Relaxed structures from a DFT study of these cases:
- (cyclopentadienyl)tris(dimethylamido)hafnium adsorbed on bare C54-TiSi2(001)
- the reaction HfCp(NMe2)3 → Hf(C5H5)(NMe2)2* + NMe2* (HfCp(NMe2)3 = (cyclopentadienyl)tris(dimethylamido)hafnium) on bare C54-TiSi2(001)
- the reaction HfCp(NMe2)3 → Hf(NMe2)3* + C5H5* (HfCp(NMe2)3 = (cyclopentadienyl)tris(dimethylamido)hafnium) on bare C54-TiSi2(001)

They can include metastable forms and reference structures, such as a clean host or a free molecule. Learned potentials proposed many of the starting structures, and made any amorphous part.

A slab (C11H23HfN3Si64Ti32), relaxed in r2SCAN+rVV10 with the first 48 atoms held:
134
Lattice="12.5473 0 0 -1.763 12.492 0 0 0 27.5" pbc="T T F"
Si 4.962 0.254 6
Ti 2.242 0.781 6
Si 12.07 1.307 6
Si 9.447 1.816 6
Ti 6.727 2.342 6
Si 4.008 2.869 6
Si 1.384 3.377 6
Ti 11.212 3.904 6
Si 8.493 4.43 6
Si 5.869 4.939 6
Ti 3.15 5.465 6
Si 0.43 5.992 6
Si 10.354 6.5 6
Ti 7.634 7.027 6
Si 4.915 7.553 6
Si 2.292 8.062 6
Ti -0.428 8.588 6
Si 9.4 9.115 6
Si 6.776 9.623 6
Ti 4.057 10.15 6
Si 1.338 10.676 6
Si -1.286 11.184 6
Ti 8.542 11.711 6
Si 5.822 12.238 6
Ti 0 0 8.127
Si 9.828 0.527 8.127
Si 7.204 1.035 8.127
Ti 4.485 1.562 8.127
Si 1.765 2.088 8.127
Si 11.689 2.596 8.127
Ti 8.97 3.123 8.127
Si 6.25 3.65 8.127
Si 3.627 4.158 8.127
Ti 0.907 4.684 8.127
Si 10.735 5.211 8.127
Si 8.112 5.719 8.127
Ti 5.392 6.246 8.127
Si 2.673 6.773 8.127
Si 0.049 7.281 8.127
Ti 9.877 7.808 8.127
Si 7.158 8.334 8.127
Si 4.534 8.842 8.127
Ti 1.814 9.369 8.127
Si -0.905 9.896 8.127
Si 9.019 10.404 8.127
Ti 6.299 10.93 8.127
Si 3.58 11.457 8.127
Si 0.956 11.965 8.127
Si 3.523 0.539 10.237
Ti 10.753 1.567 10.243
Si 9.931 4.122 10.248
Si 4.594 5.132 10.227
Si 8.957 6.77 10.238
Si 2.752 10.39 10.246
Ti -0.012 10.952 10.225
Ti 4.508 12.485 10.247
Si 8.035 2.139 10.257
Si 5.431 2.539 10.256
Ti 2.71 3.131 10.319
Si 0.024 3.559 10.327
Ti 7.193 4.684 10.252
Si 1.722 5.761 10.255
Ti -0.879 6.255 10.328
Si 0.864 8.406 10.29
Si 10.762 8.885 10.264
Ti 8.044 9.403 10.343
Si 5.341 9.92 10.312
Si 9.809 11.504 10.293
Si 7.195 12.034 10.256
Si 0.911 1.048 10.352
Si 6.327 7.227 10.354
Ti 3.61 7.78 10.395
Si 3.154 5.329 12.105
Si 3.207 1.693 12.322
Si 10.308 2.927 12.344
Ti 9.618 5.493 12.331
Si 11.136 0.28 12.426
Ti 8.409 0.925 12.369
Si 5.707 1.175 12.435
Ti 5.157 3.786 12.376
Si -0.125 4.783 12.365
Ti 1.258 7.093 12.422
Si 11.105 7.749 12.376
Si 8.577 7.841 12.362
Ti 5.953 8.632 12.409
Si 2.866 9.29 12.424
Si 0.35 9.698 12.399
Ti 10.21 10.179 12.408
Si 7.494 10.973 12.392
Ti 2.195 11.71 12.352
Si -0.487 12.154 12.407
Si 7.851 3.613 12.48
Si 6.864 5.895 12.545
Si 4.92 11.222 12.457
Ti 0.363 2.185 12.709
Si 3.84 7.342 13.184
H 9.383 10.278 14.498
H 1.599 4.265 14.721
H 3.519 0.669 14.92
H 2.645 2.849 14.868
H 11.813 4.117 14.937
N 0.558 2.42 14.976
H 0.596 10.748 15.036
H 11.071 10.057 15.117
H 8.122 12.186 15.064
C 1.724 3.304 15.233
H 11 2.591 15.287
C 10.065 10.384 15.379
C 11.91 3.163 15.469
C 3.081 0.212 15.798
C 0.71 11.432 15.865
N 10.038 11.74 15.855
C 8.658 12.188 16.024
H 9.644 9.671 16.103
Hf 0.652 0.636 16.329
H 1.843 3.524 16.305
H 10.378 0.709 16.432
H 11.983 3.385 16.539
H 8.112 11.528 16.713
C 3.03 0.787 17.091
C 0.275 11.222 17.195
H 3.41 1.76 17.367
H -0.246 10.35 17.561
C 0.628 12.36 17.956
N -0.176 1.322 18.065
H 1.074 3.025 18.11
H 9.452 12.111 18.502
C 0.418 2.443 18.763
H 2.185 0.02 19.004
C 11.606 0.511 18.99
H -0.351 3.131 19.14
H 10.757 1.075 19.404
H 1.019 2.117 19.628
H 12.223 0.185 19.843

A slab (C11H23HfN3Si64Ti32), relaxed in r2SCAN+rVV10 with the first 48 atoms held:
134
Lattice="12.5473 0 0 -1.763 12.492 0 0 0 27.5" pbc="T T F"
Si 4.962 0.254 6
Ti 2.242 0.781 6
Si 12.07 1.307 6
Si 9.447 1.816 6
Ti 6.727 2.342 6
Si 4.008 2.869 6
Si 1.384 3.377 6
Ti 11.212 3.904 6
Si 8.493 4.43 6
Si 5.869 4.939 6
Ti 3.15 5.465 6
Si 0.43 5.992 6
Si 10.354 6.5 6
Ti 7.634 7.027 6
Si 4.915 7.553 6
Si 2.292 8.062 6
Ti -0.428 8.588 6
Si 9.4 9.115 6
Si 6.776 9.623 6
Ti 4.057 10.15 6
Si 1.338 10.676 6
Si -1.286 11.184 6
Ti 8.542 11.711 6
Si 5.822 12.238 6
Ti 0 0 8.127
Si 9.828 0.527 8.127
Si 7.204 1.035 8.127
Ti 4.485 1.562 8.127
Si 1.765 2.088 8.127
Si 11.689 2.596 8.127
Ti 8.97 3.123 8.127
Si 6.25 3.65 8.127
Si 3.627 4.158 8.127
Ti 0.907 4.684 8.127
Si 10.735 5.211 8.127
Si 8.112 5.719 8.127
Ti 5.392 6.246 8.127
Si 2.673 6.773 8.127
Si 0.049 7.281 8.127
Ti 9.877 7.808 8.127
Si 7.158 8.334 8.127
Si 4.534 8.842 8.127
Ti 1.814 9.369 8.127
Si -0.905 9.896 8.127
Si 9.019 10.404 8.127
Ti 6.299 10.93 8.127
Si 3.58 11.457 8.127
Si 0.956 11.965 8.127
Si 0.904 1.066 10.248
Ti 2.674 3.148 10.245
Si 9.879 4.192 10.247
Si 4.454 5.191 10.231
Ti 11.653 6.25 10.219
Si 6.327 7.277 10.249
Si 5.331 9.892 10.238
Si 3.546 0.549 10.344
Ti 10.74 1.565 10.333
Si 8.036 2.074 10.262
Si 5.42 2.582 10.255
Si -0.04 3.704 10.282
Ti 7.181 4.683 10.326
Si 1.837 5.727 10.339
Si 8.942 6.808 10.265
Ti 3.61 7.812 10.315
Si 0.91 8.274 10.32
Si 10.843 8.799 10.286
Ti 8.095 9.358 10.254
Si 2.727 10.462 10.337
Ti 0.03 10.928 10.307
Si 9.889 11.424 10.283
Si 7.256 11.916 10.276
Ti 4.537 12.476 10.332
Si 5.594 1.395 12.349
Si 4.122 6.324 12.304
Si 5.518 11.088 12.34
Si -0.533 12.412 12.329
Si 11.277 0.078 12.413
Ti 8.674 0.795 12.36
Ti 0.391 2.392 12.377
Si 10.259 3.1 12.382
Si 7.721 3.208 12.401
Ti 4.969 3.899 12.373
Si -0.452 5.022 12.401
Ti 9.365 5.507 12.37
Si 6.659 6.123 12.385
Si 11.241 7.457 12.389
Si 8.543 8.067 12.413
Ti 5.835 8.569 12.36
Si 3.186 9.286 12.389
Si 0.487 9.503 12.394
Ti 10.437 10.101 12.445
Si 3.051 1.979 12.459
Si 2.232 4.373 12.45
Si 7.854 10.416 12.589
Ti 1.381 7.049 12.662
Ti 2.036 11.7 12.655
H 3.686 11.608 13.877
H 9.862 10.093 14.404
N 1.721 11.565 14.779
H 3.263 6.213 14.887
N 1.461 7.355 14.9
H 3.505 7.971 14.912
C 3.183 11.579 14.88
H 1.919 0.473 15
C 10.704 9.854 15.078
H 1.141 5.267 15.165
H -0.326 6.243 15.227
H 10.583 7.643 15.164
Hf 0.764 9.491 15.235
H 3.511 1.124 15.337
C 2.881 7.16 15.288
H 3.601 10.678 15.335
H 3.557 12.474 15.385
C 2.88 0.237 15.455
C 0.724 6.222 15.506
C 10.91 8.564 15.621
H -1.374 11.867 15.894
C -1.32 10.797 16.005
H 2.996 7.118 16.374
H 2.723 0.062 16.525
H 0.802 6.227 16.602
C -0.983 8.707 16.86
N 2.029 9.653 16.926
C -0.8 10.093 17.105
H 2.701 11.667 17.085
H 1.456 7.689 17.497
H -0.705 7.903 17.521
C 2.592 10.765 17.668
C 1.891 8.593 17.911
H -0.327 10.528 17.972
H 3.584 10.505 18.069
H 2.869 8.323 18.334
H 1.964 11.016 18.541
H 1.257 8.906 18.76

A slab (C11H23HfN3Si64Ti32), relaxed in r2SCAN+rVV10 with the first 48 atoms held:
134
Lattice="12.5473 0 0 -1.763 12.492 0 0 0 27.5" pbc="T T F"
Si 4.962 0.254 6
Ti 2.242 0.781 6
Si 12.07 1.307 6
Si 9.447 1.816 6
Ti 6.727 2.342 6
Si 4.008 2.869 6
Si 1.384 3.377 6
Ti 11.212 3.904 6
Si 8.493 4.43 6
Si 5.869 4.939 6
Ti 3.15 5.465 6
Si 0.43 5.992 6
Si 10.354 6.5 6
Ti 7.634 7.027 6
Si 4.915 7.553 6
Si 2.292 8.062 6
Ti -0.428 8.588 6
Si 9.4 9.115 6
Si 6.776 9.623 6
Ti 4.057 10.15 6
Si 1.338 10.676 6
Si -1.286 11.184 6
Ti 8.542 11.711 6
Si 5.822 12.238 6
Ti 0 0 8.127
Si 9.828 0.527 8.127
Si 7.204 1.035 8.127
Ti 4.485 1.562 8.127
Si 1.765 2.088 8.127
Si 11.689 2.596 8.127
Ti 8.97 3.123 8.127
Si 6.25 3.65 8.127
Si 3.627 4.158 8.127
Ti 0.907 4.684 8.127
Si 10.735 5.211 8.127
Si 8.112 5.719 8.127
Ti 5.392 6.246 8.127
Si 2.673 6.773 8.127
Si 0.049 7.281 8.127
Ti 9.877 7.808 8.127
Si 7.158 8.334 8.127
Si 4.534 8.842 8.127
Ti 1.814 9.369 8.127
Si -0.905 9.896 8.127
Si 9.019 10.404 8.127
Ti 6.299 10.93 8.127
Si 3.58 11.457 8.127
Si 0.956 11.965 8.127
Ti 6.276 0.001 10.247
Si 8.075 2.041 10.248
Ti 2.714 3.116 10.23
Si 9.887 11.42 10.238
Si 3.52 0.574 10.271
Si 0.901 1.107 10.312
Ti 10.742 1.563 10.327
Si 5.429 2.538 10.277
Si -0.017 3.631 10.335
Si 9.896 4.176 10.267
Si 4.492 5.186 10.253
Si 1.857 5.66 10.295
Ti -0.868 6.241 10.278
Si 8.938 6.826 10.294
Si 6.292 7.326 10.255
Ti 3.595 7.807 10.341
Si 0.903 8.313 10.267
Si 10.823 8.814 10.264
Ti 8.079 9.368 10.251
Si 5.347 9.949 10.289
Si 2.718 10.441 10.258
Ti 0.019 10.944 10.335
Si 7.241 11.913 10.284
Ti 7.187 4.688 10.352
Si 11.211 0.014 12.325
Ti 8.565 0.708 12.37
Si 3.212 1.899 12.397
Si 10.195 3.043 12.379
Si 7.672 3.115 12.37
Ti 5.054 3.869 12.361
Si -0.376 4.928 12.399
Ti 9.339 5.497 12.392
Si 6.632 6.226 12.38
Si 4.115 6.282 12.389
Ti 1.455 6.992 12.382
Si 11.12 7.58 12.364
Ti 5.762 8.652 12.386
Si 3.093 9.342 12.395
Si 0.575 9.45 12.394
Ti 10.412 10.13 12.383
Ti 2.157 11.755 12.38
Si -0.544 12.408 12.398
Si 5.82 1.175 12.477
Si 2.343 4.282 12.451
Si 8.508 8.187 12.485
Si 7.696 10.517 12.502
Si 4.865 11.324 12.482
Ti 0.426 2.433 12.669
H 8.545 4.915 14.402
H 1.169 7.458 14.481
H 1.859 5.773 14.626
H 10.052 5.939 14.581
H 2.011 1.199 14.934
H 10.921 1.495 14.916
H 12.278 0.369 15.016
N 0.275 2.43 15.056
C 9.337 5.277 15.098
C 1.291 6.557 15.138
C 11.891 1.324 15.386
H 2.326 2.862 15.409
H 8.319 2.923 15.419
H -1.03 7.911 15.356
C 1.624 2.034 15.526
N 0.008 6.092 15.586
N 10.005 4.145 15.7
H 8.792 5.903 15.821
H 1.917 6.939 15.961
Hf -0.543 4.197 16.112
C -0.751 7.198 16.147
C 9.014 3.219 16.218
H 11.738 1.212 16.468
H 1.615 1.714 16.572
H 9.48 2.311 16.6
H 10.873 6.855 16.617
H -0.17 7.747 16.904
H 8.417 3.667 17.027
H 2.068 3.804 17.938
C 1.009 3.908 18.118
H 0.3 1.797 18.187
C 0.075 2.849 18.241
C 0.312 5.121 18.306
H 0.744 6.109 18.277
C 11.353 3.406 18.47
C 11.494 4.816 18.502
H 10.433 2.861 18.613
H 10.697 5.527 18.661

A slab (C11H23HfN3Si64Ti32), relaxed in r2SCAN+rVV10 with the first 48 atoms held:
134
Lattice="12.5473 0 0 -1.763 12.492 0 0 0 27.5" pbc="T T F"
Si 4.962 0.254 6
Ti 2.242 0.781 6
Si 12.07 1.307 6
Si 9.447 1.816 6
Ti 6.727 2.342 6
Si 4.008 2.869 6
Si 1.384 3.377 6
Ti 11.212 3.904 6
Si 8.493 4.43 6
Si 5.869 4.939 6
Ti 3.15 5.465 6
Si 0.43 5.992 6
Si 10.354 6.5 6
Ti 7.634 7.027 6
Si 4.915 7.553 6
Si 2.292 8.062 6
Ti -0.428 8.588 6
Si 9.4 9.115 6
Si 6.776 9.623 6
Ti 4.057 10.15 6
Si 1.338 10.676 6
Si -1.286 11.184 6
Ti 8.542 11.711 6
Si 5.822 12.238 6
Ti 0 0 8.127
Si 9.828 0.527 8.127
Si 7.204 1.035 8.127
Ti 4.485 1.562 8.127
Si 1.765 2.088 8.127
Si 11.689 2.596 8.127
Ti 8.97 3.123 8.127
Si 6.25 3.65 8.127
Si 3.627 4.158 8.127
Ti 0.907 4.684 8.127
Si 10.735 5.211 8.127
Si 8.112 5.719 8.127
Ti 5.392 6.246 8.127
Si 2.673 6.773 8.127
Si 0.049 7.281 8.127
Ti 9.877 7.808 8.127
Si 7.158 8.334 8.127
Si 4.534 8.842 8.127
Ti 1.814 9.369 8.127
Si -0.905 9.896 8.127
Si 9.019 10.404 8.127
Ti 6.299 10.93 8.127
Si 3.58 11.457 8.127
Si 0.956 11.965 8.127
Si 8.044 2.069 10.249
Si 9.893 4.175 10.235
Ti 11.649 6.251 10.238
Si 6.28 7.325 10.235
Ti 8.083 9.375 10.244
Si 2.73 10.424 10.243
Ti 4.516 12.487 10.224
Si 3.536 0.575 10.307
Si 0.905 1.085 10.3
Ti 10.746 1.557 10.342
Si 5.409 2.588 10.339
Ti 2.697 3.122 10.307
Si -0.015 3.653 10.339
Ti 7.191 4.694 10.343
Si 4.474 5.159 10.292
Si 1.846 5.704 10.337
Si 8.935 6.827 10.278
Ti 3.618 7.799 10.315
Si 0.895 8.3 10.292
Si 10.827 8.817 10.273
Si 5.353 9.944 10.273
Ti 0.026 10.931 10.257
Si 9.873 11.431 10.256
Si 7.251 11.923 10.271
Si 10.175 3.061 12.345
Ti 9.357 5.492 12.346
Si 6.775 6.293 12.348
Si 3.081 9.275 12.332
Si 0.505 9.566 12.345
Si -0.401 12.329 12.331
Si 11.323 0.057 12.374
Ti 8.586 0.746 12.358
Si 5.786 1.159 12.393
Si 7.637 3.149 12.375
Si -0.453 4.984 12.384
Si 4.199 6.354 12.357
Si 11.139 7.516 12.379
Ti 5.789 8.65 12.369
Ti 10.394 10.117 12.402
Si 7.652 10.61 12.428
Si 4.971 11.269 12.415
Ti 2.228 11.711 12.386
Si 2.219 4.427 12.465
Si 8.544 8.198 12.476
Si 3.126 1.882 12.572
Ti 4.916 3.835 12.643
Ti 1.354 7.025 12.563
Ti 0.491 2.371 12.652
H 1.029 8.243 14.577
N 4.877 3.619 14.842
N 0.71 2.219 14.85
H 6.547 2.292 14.938
H 0.103 0.178 14.991
H 1.852 0.439 15.017
H 11.139 2.062 14.995
H 11.765 3.723 15.011
H 6.687 4.731 14.957
H 5.213 5.71 15.034
C 1.355 7.274 14.951
H 4.968 1.507 15.057
Hf 2.612 3.458 15.065
H 3.546 7.577 15.202
C 5.534 2.394 15.346
C 5.66 4.767 15.344
H -0.578 6.234 15.293
C 0.896 0.842 15.355
C 11.955 2.706 15.352
C 0.494 6.253 15.418
C 2.672 6.964 15.371
C 1.262 5.323 16.128
C 2.629 5.77 16.099
H 0.882 0.805 16.445
H 5.62 2.403 16.434
H 11.897 2.7 16.448
H 5.742 4.77 16.439
H 3.428 5.407 16.729
H 0.855 4.569 16.788
N 2.791 2.901 17.084
H 4.731 3.684 17.433
H 0.777 2.35 17.457
C 1.711 2.517 17.977
C 3.894 3.25 17.964
H 1.954 1.6 18.535
H 4.263 2.374 18.517
H 1.531 3.304 18.727
H 3.569 3.986 18.717

A slab (C11H23HfN3Si64Ti32), relaxed in r2SCAN+rVV10 with the first 48 atoms held:
134
Lattice="12.5473 0 0 -1.763 12.492 0 0 0 27.5" pbc="T T F"
Si 4.962 0.254 6
Ti 2.242 0.781 6
Si 12.07 1.307 6
Si 9.447 1.816 6
Ti 6.727 2.342 6
Si 4.008 2.869 6
Si 1.384 3.377 6
Ti 11.212 3.904 6
Si 8.493 4.43 6
Si 5.869 4.939 6
Ti 3.15 5.465 6
Si 0.43 5.992 6
Si 10.354 6.5 6
Ti 7.634 7.027 6
Si 4.915 7.553 6
Si 2.292 8.062 6
Ti -0.428 8.588 6
Si 9.4 9.115 6
Si 6.776 9.623 6
Ti 4.057 10.15 6
Si 1.338 10.676 6
Si -1.286 11.184 6
Ti 8.542 11.711 6
Si 5.822 12.238 6
Ti 0 0 8.127
Si 9.828 0.527 8.127
Si 7.204 1.035 8.127
Ti 4.485 1.562 8.127
Si 1.765 2.088 8.127
Si 11.689 2.596 8.127
Ti 8.97 3.123 8.127
Si 6.25 3.65 8.127
Si 3.627 4.158 8.127
Ti 0.907 4.684 8.127
Si 10.735 5.211 8.127
Si 8.112 5.719 8.127
Ti 5.392 6.246 8.127
Si 2.673 6.773 8.127
Si 0.049 7.281 8.127
Ti 9.877 7.808 8.127
Si 7.158 8.334 8.127
Si 4.534 8.842 8.127
Ti 1.814 9.369 8.127
Si -0.905 9.896 8.127
Si 9.019 10.404 8.127
Ti 6.299 10.93 8.127
Si 3.58 11.457 8.127
Si 0.956 11.965 8.127
Ti 6.276 0.001 10.243
Ti 2.704 3.129 10.248
Ti -0.875 6.244 10.238
Ti 8.085 9.367 10.248
Si 9.899 11.411 10.237
Si 3.523 0.588 10.289
Si 0.891 1.119 10.299
Ti 10.743 1.56 10.337
Si 8.059 2.06 10.258
Si 5.428 2.547 10.293
Si 9.894 4.184 10.255
Ti 7.182 4.686 10.349
Si 4.489 5.174 10.26
Si 1.855 5.67 10.284
Si 8.931 6.824 10.285
Si 6.298 7.318 10.259
Ti 3.602 7.81 10.338
Si 0.903 8.306 10.26
Si 10.824 8.786 10.284
Si 5.348 9.947 10.287
Si 2.723 10.439 10.26
Ti 0.021 10.941 10.338
Si 7.238 11.914 10.286
Si -0.022 3.658 10.357
Si 9.427 12.465 12.332
Ti 8.575 0.729 12.37
Si 3.158 1.921 12.433
Si 10.23 3.074 12.369
Si 7.706 3.162 12.401
Ti 5.045 3.873 12.4
Si 2.226 4.359 12.425
Si -0.469 5.087 12.444
Ti 9.34 5.508 12.377
Si 6.659 6.222 12.393
Si 4.137 6.299 12.375
Ti 1.437 6.989 12.381
Si 11.234 7.448 12.449
Ti 5.752 8.639 12.385
Si 3.071 9.325 12.397
Si 0.557 9.428 12.39
Ti 10.415 10.097 12.375
Ti 2.168 11.752 12.376
Si -0.568 12.426 12.366
Si 5.827 1.176 12.451
Si 8.522 8.172 12.461
Si 7.664 10.513 12.495
Si 4.905 11.309 12.465
Ti 0.426 2.407 12.693
H 4.866 4.478 14.522
H 4.275 0.589 14.861
H 10.829 1.41 14.911
N 0.171 2.384 15.019
H 11.079 3.752 14.966
H 2.886 5.657 15.02
H 0.075 11.926 14.98
H 12.206 0.318 15.097
H 5.09 2.771 15.083
H 0.101 4.51 15.211
C 11.806 1.284 15.398
C 4.751 3.765 15.377
C -0.5 3.635 15.467
C 3.646 0.489 15.738
N 3.39 3.768 15.836
C 0.604 12.382 15.804
C 2.909 5.137 15.989
H 5.449 4.167 16.128
Hf 2.019 2.338 16.285
H 1.903 5.161 16.415
H 11.61 1.263 16.48
H 11.867 3.633 16.548
H 3.565 5.712 16.659
C 3.975 0.958 17.033
C 0.147 12.475 17.14
H 4.881 1.477 17.308
H -0.804 12.119 17.509
C 2.905 0.639 17.9
N 1.376 3.16 18.048
H 12.216 1.922 18.183
H 3.092 4.321 18.42
C 0.289 2.572 18.802
C 2.218 3.933 18.94
H 2.845 0.881 18.951
H -0.372 3.346 19.218
H 1.667 4.782 19.369
H 0.657 1.969 19.649
H 2.574 3.321 19.785

A slab (C11H23HfN3Si64Ti32), relaxed in r2SCAN+rVV10 with the first 48 atoms held:
134
Lattice="12.5473 0 0 -1.763 12.492 0 0 0 27.5" pbc="T T F"
Si 4.962 0.254 6
Ti 2.242 0.781 6
Si 12.07 1.307 6
Si 9.447 1.816 6
Ti 6.727 2.342 6
Si 4.008 2.869 6
Si 1.384 3.377 6
Ti 11.212 3.904 6
Si 8.493 4.43 6
Si 5.869 4.939 6
Ti 3.15 5.465 6
Si 0.43 5.992 6
Si 10.354 6.5 6
Ti 7.634 7.027 6
Si 4.915 7.553 6
Si 2.292 8.062 6
Ti -0.428 8.588 6
Si 9.4 9.115 6
Si 6.776 9.623 6
Ti 4.057 10.15 6
Si 1.338 10.676 6
Si -1.286 11.184 6
Ti 8.542 11.711 6
Si 5.822 12.238 6
Ti 0 0 8.127
Si 9.828 0.527 8.127
Si 7.204 1.035 8.127
Ti 4.485 1.562 8.127
Si 1.765 2.088 8.127
Si 11.689 2.596 8.127
Ti 8.97 3.123 8.127
Si 6.25 3.65 8.127
Si 3.627 4.158 8.127
Ti 0.907 4.684 8.127
Si 10.735 5.211 8.127
Si 8.112 5.719 8.127
Ti 5.392 6.246 8.127
Si 2.673 6.773 8.127
Si 0.049 7.281 8.127
Ti 9.877 7.808 8.127
Si 7.158 8.334 8.127
Si 4.534 8.842 8.127
Ti 1.814 9.369 8.127
Si -0.905 9.896 8.127
Si 9.019 10.404 8.127
Ti 6.299 10.93 8.127
Si 3.58 11.457 8.127
Si 0.956 11.965 8.127
Ti 6.273 0.001 10.238
Ti 2.698 3.123 10.248
Ti 11.664 6.247 10.238
Ti 8.088 9.37 10.245
Si 3.54 0.574 10.303
Si 0.907 1.072 10.254
Ti 10.757 1.562 10.335
Si 8.059 2.055 10.259
Si 5.433 2.546 10.287
Si -0.039 3.699 10.286
Si 9.881 4.188 10.261
Ti 7.182 4.686 10.348
Si 4.48 5.176 10.259
Si 1.851 5.673 10.306
Si 8.928 6.827 10.286
Si 6.301 7.313 10.259
Ti 3.604 7.807 10.342
Si 0.908 8.292 10.268
Si 10.824 8.796 10.303
Si 5.349 9.948 10.283
Si 2.71 10.452 10.267
Ti 0.025 10.928 10.346
Si 9.879 11.415 10.272
Si 7.251 11.913 10.287
Si 11.291 0.067 12.386
Ti 8.623 0.744 12.387
Si 5.875 1.205 12.438
Ti 0.368 2.391 12.391
Si 10.232 3.072 12.396
Si 7.724 3.166 12.393
Ti 5.036 3.858 12.389
Si -0.472 5.038 12.434
Ti 9.323 5.505 12.38
Si 6.633 6.205 12.398
Si 4.12 6.278 12.386
Ti 1.431 6.976 12.436
Si 11.212 7.421 12.441
Ti 5.745 8.629 12.379
Si 3.082 9.332 12.373
Si 0.553 9.406 12.38
Ti 10.404 10.106 12.438
Si 4.986 11.312 12.435
Ti 2.198 11.761 12.433
Si -0.502 12.464 12.367
Si 3.116 1.946 12.477
Si 2.285 4.292 12.478
Si 8.492 8.174 12.455
Si 7.634 10.546 12.458
H 1.065 6.397 14.486
H 10.133 10.769 14.468
H 2.952 11.699 14.469
H 2.214 7.784 14.834
H 10.699 9.069 14.849
H 1.16 11.868 14.821
C 1.524 7.054 15.271
C 10.453 10.051 15.268
C 2.152 11.693 15.253
H 4.19 10.052 15.436
H 0.372 0.114 15.458
H 11.55 6.274 15.548
H 4.172 0.081 15.865
H 2.115 6.345 15.871
H 9.537 9.94 15.87
N 0.477 7.704 16.014
N 2.195 10.449 15.979
N -0.987 10.608 15.997
C 3.56 10.105 16.335
C -0.535 6.747 16.426
C -1.244 11.991 16.359
H 3.602 9.126 16.819
Hf 0.563 9.571 16.838
H -0.399 12.416 16.908
H 11.215 7.24 16.989
H 4.016 10.843 17.014
H 10.403 12.098 16.983
H -0.118 5.947 17.058
H 0.805 7.291 19.074
C 0.701 8.365 19.084
H 11.038 8.658 19.103
C -0.516 9.083 19.093
H 2.812 9.068 19.064
C 1.759 9.302 19.069
C -0.208 10.466 19.094
C 1.196 10.603 19.079
H -0.926 11.272 19.103
H 1.749 11.531 19.068

A slab (C11H23HfN3Si64Ti32, net moment 1.3 μB), relaxed in r2SCAN+rVV10 with the first 48 atoms held:
134
Lattice="12.5473 0 0 -1.763 12.492 0 0 0 27.5" pbc="T T F"
Si 4.962 0.254 6
Ti 2.242 0.781 6
Si 12.07 1.307 6
Si 9.447 1.816 6
Ti 6.727 2.342 6
Si 4.008 2.869 6
Si 1.384 3.377 6
Ti 11.212 3.904 6
Si 8.493 4.43 6
Si 5.869 4.939 6
Ti 3.15 5.465 6
Si 0.43 5.992 6
Si 10.354 6.5 6
Ti 7.634 7.027 6
Si 4.915 7.553 6
Si 2.292 8.062 6
Ti -0.428 8.588 6
Si 9.4 9.115 6
Si 6.776 9.623 6
Ti 4.057 10.15 6
Si 1.338 10.676 6
Si -1.286 11.184 6
Ti 8.542 11.711 6
Si 5.822 12.238 6
Ti 0 0 8.127
Si 9.828 0.527 8.127
Si 7.204 1.035 8.127
Ti 4.485 1.562 8.127
Si 1.765 2.088 8.127
Si 11.689 2.596 8.127
Ti 8.97 3.123 8.127
Si 6.25 3.65 8.127
Si 3.627 4.158 8.127
Ti 0.907 4.684 8.127
Si 10.735 5.211 8.127
Si 8.112 5.719 8.127
Ti 5.392 6.246 8.127
Si 2.673 6.773 8.127
Si 0.049 7.281 8.127
Ti 9.877 7.808 8.127
Si 7.158 8.334 8.127
Si 4.534 8.842 8.127
Ti 1.814 9.369 8.127
Si -0.905 9.896 8.127
Si 9.019 10.404 8.127
Ti 6.299 10.93 8.127
Si 3.58 11.457 8.127
Si 0.956 11.965 8.127
Si 8.032 2.079 10.241
Si 10.812 8.856 10.24
Ti 0.022 10.93 10.209
Si 9.854 11.452 10.249
Ti 4.522 12.49 10.225
Si 3.551 0.511 10.279
Si 0.947 1.034 10.332
Ti 10.753 1.56 10.314
Ti 2.698 3.121 10.278
Si 0.013 3.604 10.308
Si 9.908 4.144 10.251
Ti 7.19 4.697 10.333
Si 4.466 5.168 10.295
Ti 11.644 6.246 10.294
Si 8.932 6.814 10.255
Si 6.299 7.3 10.256
Ti 3.615 7.804 10.302
Ti 8.07 9.376 10.277
Si 5.348 9.938 10.266
Si 2.731 10.422 10.256
Si 7.247 11.952 10.258
Si 5.41 2.574 10.357
Si 1.82 5.739 10.41
Si 0.889 8.308 10.359
Ti 9.371 5.475 12.318
Si 11.132 7.683 12.317
Si 3.02 9.225 12.323
Si 11.303 0.117 12.363
Ti 8.596 0.791 12.37
Si 5.876 1.177 12.42
Si 3.194 1.768 12.371
Si 10.216 3.018 12.398
Si 7.69 3.208 12.356
Si -0.356 4.833 12.35
Si 6.685 6.223 12.404
Si 4.066 6.36 12.354
Si 8.543 8.021 12.418
Ti 5.812 8.654 12.358
Si 0.421 9.707 12.378
Ti 10.306 10.143 12.384
Si 7.593 10.725 12.393
Si 5.046 11.261 12.392
Si -0.413 12.155 12.371
Si 2.272 4.326 12.523
Ti 2.274 11.693 12.451
Ti 4.976 3.888 12.634
Ti 0.472 2.311 12.652
Ti 1.256 7.122 12.947
H 1.342 11.648 14.47
Hf 2.875 2.706 14.698
H 3.117 12.052 14.665
N 0.676 2.243 14.874
N 4.861 3.753 14.859
H -0.08 4.194 15.044
C 0.17 7.995 15.032
C 1.493 8.472 15.033
H -0.723 8.599 15.008
H 1.794 9.503 15.004
H 0.991 0.154 15.121
H 5.979 1.964 15.114
H 4.115 5.705 15.063
C 0.208 6.589 15.103
C 2.365 7.369 15.105
C 2.113 12.102 15.139
H -0.661 5.958 15.171
C 1.568 6.2 15.157
H 3.437 7.443 15.176
H 1.931 5.19 15.287
H 11.876 0.691 15.413
H 11.294 2.942 15.442
H 6.907 3.457 15.353
H 5.829 5.563 15.433
N 3.503 0.945 15.486
C 0.387 0.958 15.537
C 5.931 2.977 15.51
C -0.196 3.23 15.522
C 4.855 5.062 15.521
H 2.152 11.434 16.006
H 0.586 1.027 16.617
H 5.766 2.925 16.596
H 0.038 3.33 16.594
H 4.629 4.966 16.596
C 3.496 1.218 16.91
H 3.18 2.267 17.1
H 4.487 1.122 17.374
H 2.784 0.589 17.462
